Relaxed structures from a DFT study of pyridine adsorbed on hydroxylated monoclinic HfO2(-111), with 2.3 terminal OH and 2.3 bridging OH per nm²

They can include metastable forms and reference structures, such as a clean host or a free molecule. Learned potentials proposed many of the starting structures, and made any amorphous part.

A slab (C5H17Hf36NO78), relaxed in r2SCAN+rVV10 with the first 45 atoms held:
137
Lattice="11.8704 0 0 -4.9449 11.0328 0 0 0 32" pbc="T T F"
H 5.751 0.775 5.004
H 0.148 4.439 5
H 6.411 8.122 5.001
O 6.536 0.742 5.556
O 0.933 4.409 5.553
O 7.196 8.091 5.554
H 7.313 2.317 5.789
H 1.708 5.995 5.787
H -3.897 9.674 5.787
O 7.827 3.063 6.194
O 2.221 6.74 6.193
O -3.384 10.418 6.194
O 10.59 0.437 6.717
O 4.985 4.115 6.717
O -0.62 7.793 6.717
O 4.18 0.523 6.891
O -1.425 4.201 6.891
O 4.84 7.878 6.891
O 1.743 1.992 7.309
Hf 9.5 2.307 7.263
O 8.008 5.67 7.308
Hf 3.895 5.984 7.263
O 2.403 9.348 7.307
Hf -1.71 9.662 7.263
Hf 6.26 0.164 7.485
O 8.253 0.694 7.528
Hf 3.756 2.563 7.468
Hf 0.655 3.841 7.484
O 2.648 4.372 7.528
Hf -1.849 6.241 7.467
Hf 6.92 7.519 7.484
O -2.957 8.05 7.527
Hf 4.416 9.918 7.467
Hf 0.508 0.409 7.787
Hf 6.774 4.087 7.787
Hf 1.168 7.764 7.787
O 5.817 2.115 8.188
O 0.213 5.793 8.187
O 6.478 9.47 8.187
O -0.555 2.245 8.378
O 5.71 5.923 8.378
O 0.104 9.6 8.378
O 8.502 3.201 8.729
O 2.897 6.879 8.728
O -2.708 10.556 8.728
O 3.695 2.762 9.433
O -1.905 6.442 9.435
O 4.357 10.114 9.433
O 6.612 0.145 9.784
O 1.008 3.827 9.79
O 7.271 7.503 9.794
O 0.203 0.296 9.936
O 6.47 3.982 9.943
O 0.866 7.652 9.938
Hf 5.492 1.976 10.291
Hf -0.113 5.656 10.296
Hf 6.153 9.329 10.293
Hf -0.269 2.274 10.544
Hf 0.39 9.629 10.541
O 4.225 0.41 10.618
O -1.378 4.091 10.623
Hf 5.994 5.959 10.588
O 4.885 7.767 10.623
O 9.624 1.682 10.669
Hf 8.509 3.499 10.749
O 4.019 5.356 10.683
O -1.587 9.035 10.673
Hf 2.915 7.169 10.754
Hf -2.7 10.847 10.751
Hf 8.362 0.123 10.976
Hf 2.754 3.791 10.983
Hf -2.851 7.473 10.986
O 1.767 1.785 11.351
O 8.04 5.476 11.354
O 2.43 9.144 11.352
O 7.234 1.956 11.496
O 1.638 5.634 11.51
O -3.978 9.306 11.512
O 4.547 2.998 11.836
O -1.049 6.687 11.844
O 5.217 10.364 11.839
O -0.286 2.517 12.576
O 5.981 6.21 12.62
O 0.375 9.879 12.575
O 8.801 3.518 12.916
O -2.406 10.871 12.924
O 3.216 7.212 12.958
O 2.404 3.635 13.071
O -3.17 7.341 13.083
O 3.081 11.029 13.06
Hf 1.471 1.676 13.509
Hf 7.724 5.359 13.501
Hf 2.127 9.037 13.489
O 5.601 1.373 13.738
O -0.001 5.064 13.73
Hf 7.588 1.927 13.796
Hf 4.491 3.196 13.794
Hf 1.999 5.593 13.79
Hf -1.103 6.882 13.806
O 6.247 8.749 13.795
Hf -3.623 9.275 13.811
Hf 5.158 10.587 13.796
O 0.247 0.092 14.011
Hf -1.26 3.471 14.027
O 6.509 3.759 14.025
O 0.911 7.445 14.012
Hf -0.602 10.813 14.036
Hf 4.984 7.175 14.164
O 4.058 5.179 14.342
O 9.658 1.572 14.416
O -1.543 8.92 14.421
O 3.908 9.087 14.548
O 3.263 1.653 14.579
O -2.33 5.336 14.565
O 0.414 2.713 15.099
O 6.768 6.381 15.09
O 1.087 10.062 15.107
H 0.931 3.468 15.487
H 7.268 7.133 15.503
H 1.601 10.831 15.477
O 7.312 1.324 15.736
O 1.706 5.013 15.729
O -3.875 8.692 15.754
H 8.133 1.272 16.233
H -3.052 8.646 16.248
H 2.505 4.929 16.256
N 4.325 7.001 16.477
H 3.065 8.628 16.495
H 5.53 5.341 16.644
C 4.766 5.919 17.146
C 3.389 7.764 17.06
C 2.849 7.471 18.303
C 4.28 5.565 18.392
H 2.083 8.115 18.711
H 4.668 4.682 18.882
C 3.295 6.349 18.981
H 2.886 6.087 19.948

A slab (C5H17Hf36NO78), relaxed in r2SCAN+rVV10 with the first 45 atoms held:
137
Lattice="11.8704 0 0 -4.9449 11.0328 0 0 0 32" pbc="T T F"
H 5.751 0.775 5.004
H 0.148 4.439 5
H 6.411 8.122 5.001
O 6.536 0.742 5.556
O 0.933 4.409 5.553
O 7.196 8.091 5.554
H 7.313 2.317 5.789
H 1.708 5.995 5.787
H -3.897 9.674 5.787
O 7.827 3.063 6.194
O 2.221 6.74 6.193
O -3.384 10.418 6.194
O 10.59 0.437 6.717
O 4.985 4.115 6.717
O -0.62 7.793 6.717
O 4.18 0.523 6.891
O -1.425 4.201 6.891
O 4.84 7.878 6.891
O 1.743 1.992 7.309
Hf 9.5 2.307 7.263
O 8.008 5.67 7.308
Hf 3.895 5.984 7.263
O 2.403 9.348 7.307
Hf -1.71 9.662 7.263
Hf 6.26 0.164 7.485
O 8.253 0.694 7.528
Hf 3.756 2.563 7.468
Hf 0.655 3.841 7.484
O 2.648 4.372 7.528
Hf -1.849 6.241 7.467
Hf 6.92 7.519 7.484
O -2.957 8.05 7.527
Hf 4.416 9.918 7.467
Hf 0.508 0.409 7.787
Hf 6.774 4.087 7.787
Hf 1.168 7.764 7.787
O 5.817 2.115 8.188
O 0.213 5.793 8.187
O 6.478 9.47 8.187
O -0.555 2.245 8.378
O 5.71 5.923 8.378
O 0.104 9.6 8.378
O 8.502 3.201 8.729
O 2.897 6.879 8.728
O -2.708 10.556 8.728
O 3.7 2.764 9.436
O -1.908 6.436 9.433
O 4.356 10.116 9.432
O 6.613 0.149 9.789
O 1.006 3.826 9.794
O 7.273 7.5 9.785
O 0.205 0.303 9.943
O 6.471 3.975 9.938
O 0.863 7.651 9.936
Hf 5.492 1.978 10.296
Hf -0.112 5.651 10.293
Hf 6.153 9.331 10.29
Hf 5.995 5.951 10.541
Hf 0.391 9.629 10.544
O 4.228 0.413 10.623
Hf -0.271 2.281 10.587
O -1.38 4.089 10.623
O 4.885 7.765 10.618
O 9.624 1.678 10.683
O 4.018 5.357 10.672
O -1.586 9.037 10.669
Hf -2.701 10.854 10.748
Hf 8.521 3.491 10.754
Hf 2.905 7.168 10.751
Hf 8.36 0.112 10.982
Hf 2.754 3.795 10.986
Hf -2.848 7.477 10.976
O 1.775 1.798 11.353
O 8.035 5.466 11.353
O 2.427 9.14 11.351
O 7.244 1.956 11.51
O 1.627 5.628 11.512
O -3.976 9.311 11.496
O 4.557 3.01 11.845
O -1.049 6.685 11.84
O 5.208 10.353 11.835
O -0.284 2.532 12.619
O 5.98 6.199 12.576
O 0.374 9.871 12.576
O 3.199 7.193 12.925
O -2.409 10.872 12.916
O 8.822 3.534 12.958
O 2.435 3.663 13.083
O -3.184 7.35 13.061
O 3.064 10.989 13.07
Hf 1.459 1.681 13.5
Hf 7.733 5.359 13.491
Hf 2.131 9.03 13.509
O 5.604 1.385 13.73
O 6.261 8.727 13.738
Hf 7.604 1.914 13.789
Hf 4.502 3.203 13.807
O -0.019 5.071 13.795
Hf 1.982 5.596 13.812
Hf -1.107 6.908 13.797
Hf -3.622 9.281 13.797
Hf 5.152 10.55 13.794
O 0.243 0.081 14.025
O 6.516 3.766 14.012
Hf 5.004 7.135 14.037
O 0.906 7.446 14.011
Hf -0.599 10.825 14.027
Hf -1.281 3.496 14.164
O 9.663 1.5 14.34
O 4.062 5.242 14.421
O -1.553 8.926 14.416
O 3.276 1.658 14.565
O -2.357 5.407 14.552
O 3.923 9.008 14.578
O 0.505 2.703 15.088
O 6.692 6.384 15.108
O 1.074 10.068 15.098
H 1.005 3.456 15.502
H 7.205 7.152 15.478
H 1.591 10.823 15.486
O 7.311 1.333 15.728
O 7.971 8.68 15.736
O 1.729 5.014 15.754
H 2.552 4.968 16.248
H -3.078 8.628 16.233
H 8.11 1.245 16.255
N 9.937 3.308 16.478
H 8.673 4.932 16.508
H -0.724 1.65 16.63
C 10.378 2.22 17.136
C 8.997 4.063 17.064
C 8.453 3.753 18.302
C 9.888 1.85 18.375
H 7.683 4.39 18.715
H 10.276 0.962 18.856
C 8.899 2.624 18.968
H 8.484 2.349 19.93

A slab (C5H17Hf36NO78), relaxed in r2SCAN+rVV10 with the first 45 atoms held:
137
Lattice="11.8704 0 0 -4.9449 11.0328 0 0 0 32" pbc="T T F"
H 5.751 0.775 5.004
H 0.148 4.439 5
H 6.411 8.122 5.001
O 6.536 0.742 5.556
O 0.933 4.409 5.553
O 7.196 8.091 5.554
H 7.313 2.317 5.789
H 1.708 5.995 5.787
H -3.897 9.674 5.787
O 7.827 3.063 6.194
O 2.221 6.74 6.193
O -3.384 10.418 6.194
O 10.59 0.437 6.717
O 4.985 4.115 6.717
O -0.62 7.793 6.717
O 4.18 0.523 6.891
O -1.425 4.201 6.891
O 4.84 7.878 6.891
O 1.743 1.992 7.309
Hf 9.5 2.307 7.263
O 8.008 5.67 7.308
Hf 3.895 5.984 7.263
O 2.403 9.348 7.307
Hf -1.71 9.662 7.263
Hf 6.26 0.164 7.485
O 8.253 0.694 7.528
Hf 3.756 2.563 7.468
Hf 0.655 3.841 7.484
O 2.648 4.372 7.528
Hf -1.849 6.241 7.467
Hf 6.92 7.519 7.484
O -2.957 8.05 7.527
Hf 4.416 9.918 7.467
Hf 0.508 0.409 7.787
Hf 6.774 4.087 7.787
Hf 1.168 7.764 7.787
O 5.817 2.115 8.188
O 0.213 5.793 8.187
O 6.478 9.47 8.187
O -0.555 2.245 8.378
O 5.71 5.923 8.378
O 0.104 9.6 8.378
O 8.502 3.201 8.729
O 2.897 6.879 8.728
O -2.708 10.556 8.728
O 3.697 2.77 9.434
O -1.907 6.452 9.441
O 4.364 10.12 9.434
O 6.613 0.146 9.781
O 1.005 3.83 9.792
O 7.283 7.505 9.798
O 0.207 0.295 9.941
O 6.47 3.978 9.938
O 0.866 7.655 9.941
Hf 5.488 1.977 10.294
Hf -0.131 5.668 10.323
Hf 6.16 9.326 10.297
Hf -0.266 2.279 10.539
Hf 6.001 5.96 10.541
Hf 0.393 9.632 10.542
O 4.222 0.415 10.612
O -1.385 4.087 10.618
O 4.885 7.77 10.611
O 9.626 1.677 10.673
Hf 8.509 3.491 10.75
O 4.02 5.36 10.675
Hf 2.907 7.169 10.749
O -1.581 9.038 10.688
Hf -2.7 10.849 10.751
Hf 8.364 0.116 10.977
Hf 2.751 3.799 10.983
Hf -2.824 7.462 11.022
O 2.435 9.149 11.348
O 1.77 1.798 11.351
O 8.031 5.469 11.362
O 7.23 1.943 11.498
O 1.631 5.63 11.513
O -3.968 9.301 11.523
O 4.546 3.007 11.847
O 5.213 10.355 11.85
O -1.063 6.662 11.89
O -0.276 2.536 12.571
O 5.978 6.224 12.573
O 0.395 9.914 12.568
O 8.792 3.496 12.901
O 3.203 7.207 12.918
O -2.412 10.901 12.916
O 2.419 3.663 13.086
O -3.177 7.332 13.13
O 3.09 11.016 13.079
Hf 1.471 1.688 13.508
Hf 7.721 5.347 13.496
Hf 2.136 9.041 13.49
O 5.596 1.404 13.745
Hf 7.587 1.925 13.792
Hf 4.489 3.219 13.808
O -0.015 5.072 13.795
Hf 1.973 5.613 13.802
O 6.256 8.752 13.767
Hf -3.619 9.293 13.806
Hf 5.155 10.566 13.811
Hf -1.133 6.888 13.945
O 0.241 0.101 14.01
Hf -1.266 3.457 14.024
O 6.502 3.772 14.008
Hf 5.004 7.146 14.038
O 0.908 7.467 13.988
Hf -0.604 10.837 14.019
O 9.662 1.566 14.417
O 4.057 5.25 14.407
O -1.546 8.974 14.396
O 9.484 5.269 14.549
O 3.262 1.674 14.576
O 3.916 9.022 14.579
O 0.412 2.712 15.104
O 6.682 6.386 15.104
O 1.086 10.083 15.094
H 0.927 3.463 15.498
H 7.201 7.143 15.485
H 1.604 10.841 15.48
O 7.313 1.333 15.732
O 1.732 5.033 15.747
O -3.878 8.677 15.738
H 8.13 1.272 16.235
H 2.56 4.961 16.23
H 0.629 8.264 16.226
H -3.065 8.621 16.248
N -0.871 6.856 16.359
H -2.372 5.496 16.701
C 0.085 7.623 16.905
C -1.597 6.08 17.178
C 0.36 7.622 18.263
C -1.385 6.026 18.546
H 1.147 8.26 18.643
C -0.381 6.804 19.101
H -2.004 5.38 19.155
H -0.185 6.777 20.166

A slab (C5H17Hf36NO78), relaxed in r2SCAN+rVV10 with the first 45 atoms held:
137
Lattice="11.8704 0 0 -4.9449 11.0328 0 0 0 32" pbc="T T F"
H 5.751 0.775 5.004
H 0.148 4.439 5
H 6.411 8.122 5.001
O 6.536 0.742 5.556
O 0.933 4.409 5.553
O 7.196 8.091 5.554
H 7.313 2.317 5.789
H 1.708 5.995 5.787
H -3.897 9.674 5.787
O 7.827 3.063 6.194
O 2.221 6.74 6.193
O -3.384 10.418 6.194
O 10.59 0.437 6.717
O 4.985 4.115 6.717
O -0.62 7.793 6.717
O 4.18 0.523 6.891
O -1.425 4.201 6.891
O 4.84 7.878 6.891
O 1.743 1.992 7.309
Hf 9.5 2.307 7.263
O 8.008 5.67 7.308
Hf 3.895 5.984 7.263
O 2.403 9.348 7.307
Hf -1.71 9.662 7.263
Hf 6.26 0.164 7.485
O 8.253 0.694 7.528
Hf 3.756 2.563 7.468
Hf 0.655 3.841 7.484
O 2.648 4.372 7.528
Hf -1.849 6.241 7.467
Hf 6.92 7.519 7.484
O -2.957 8.05 7.527
Hf 4.416 9.918 7.467
Hf 0.508 0.409 7.787
Hf 6.774 4.087 7.787
Hf 1.168 7.764 7.787
O 5.817 2.115 8.188
O 0.213 5.793 8.187
O 6.478 9.47 8.187
O -0.555 2.245 8.378
O 5.71 5.923 8.378
O 0.104 9.6 8.378
O 8.502 3.201 8.729
O 2.897 6.879 8.728
O -2.708 10.556 8.728
O 3.707 2.785 9.426
O -1.909 6.455 9.437
O 4.373 10.136 9.442
O 6.624 0.138 9.796
O 1.006 3.843 9.773
O 7.289 7.526 9.809
O 0.2 0.291 9.948
O 6.468 3.979 9.939
O 0.863 7.663 9.948
Hf 5.498 1.973 10.288
Hf -0.114 5.657 10.285
Hf 6.155 9.336 10.297
Hf -0.271 2.287 10.535
Hf 5.999 5.967 10.544
O 4.222 0.414 10.553
O -1.392 4.085 10.583
O 4.881 7.77 10.56
Hf 0.379 9.642 10.597
O 9.635 1.656 10.712
O 4.037 5.372 10.71
O -1.598 9.036 10.699
Hf -2.689 10.874 10.734
Hf 8.51 3.478 10.758
Hf 2.904 7.188 10.76
Hf 8.354 0.099 11.003
Hf 2.758 3.814 10.962
Hf -2.843 7.466 11.015
O 1.766 1.829 11.307
O 8.021 5.455 11.354
O 2.42 9.154 11.374
O 7.226 1.934 11.507
O 1.629 5.643 11.5
O -3.969 9.326 11.575
O 4.543 2.981 11.831
O -1.072 6.632 11.85
O 5.194 10.25 11.896
O -0.258 2.605 12.556
O 6.027 6.363 12.579
O 0.379 9.947 12.621
O -2.332 10.969 12.833
O 8.811 3.485 12.912
O 3.226 7.223 12.923
O 2.443 3.698 13.05
O -3.219 7.325 13.112
O 3.093 11.023 13.106
Hf 1.501 1.734 13.456
Hf 7.747 5.353 13.489
Hf 2.099 9.056 13.522
Hf -3.519 9.39 13.728
O 0.243 0.16 13.805
O 5.567 1.388 13.829
Hf 7.563 1.91 13.815
Hf 4.505 3.228 13.787
O 0.029 5.044 13.813
Hf 2.013 5.624 13.799
Hf -1.105 6.836 13.813
Hf 5.18 10.583 13.843
O 6.505 3.767 13.93
Hf -1.256 3.449 14.042
O 0.921 7.437 14.015
Hf 5.042 7.173 14.082
O -1.497 8.81 14.151
O 6.412 8.826 14.178
Hf -0.709 10.835 14.183
O 9.687 1.551 14.438
O 4.091 5.287 14.398
O -2.356 5.282 14.533
O 3.248 1.771 14.571
O 3.941 9.015 14.556
O 0.437 2.676 15.106
O 6.659 6.261 15.108
O 1.046 10.048 15.157
O -2.599 10.424 15.445
H 0.971 3.42 15.485
H 1.56 10.791 15.556
O 1.815 4.981 15.739
O 7.34 1.389 15.771
H 1.912 0.149 15.852
H 7.17 6.547 15.904
H 8.171 1.321 16.248
H 2.673 4.902 16.168
H -2.577 8.429 16.626
H -0.208 7.735 16.799
C -2.33 7.408 16.901
C -0.998 7.019 17.004
N 8.516 6.572 17.111
H 0.313 5.374 17.448
C -0.713 5.712 17.391
C 8.801 5.319 17.471
H 7.95 4.657 17.606
C -1.773 4.851 17.645
H -1.6 3.827 17.954
